Relaxed crystal structures

FrFeF4 (P4/mmm), relaxed in r2SCAN+U:
{"group": "P4/mmm", "cell": {"a": 3.974, "c": 6.629}, "sites": [["Fr", "1d", 0.5, 0.5, 0.5], ["Fe", "1a", 0, 0, 0], ["F", "2f", 0, 0.5, 0], ["F", "2g", 0, 0, 0.2837]]}

FrFeF4 (Pmma), relaxed in r2SCAN+U:
{"group": "Pmma", "cell": {"a": 7.867, "b": 3.963, "c": 6.635}, "sites": [["Fr", "2f", 0.25, 0.5, 0.4632], ["Fe", "2a", 0, 0, 0], ["F", "2e", 0.25, 0, 0.0436], ["F", "2b", 0, 0.5, 0], ["F", "4i", 0.9715, 0, 0.2811]]}

FrFeF4 (P-62m), relaxed in r2SCAN+U:
{"group": "P-62m", "cell": {"a": 9.792, "c": 3.969}, "sites": [["Fr", "3g", 0.5749, 0, 0.5], ["Fe", "3f", 0.2259, 0, 0], ["F", "3f", 0.8381, 0, 0], ["F", "3g", 0.2197, 0, 0.5], ["F", "6j", 0.4366, 0.1627, 0]]}
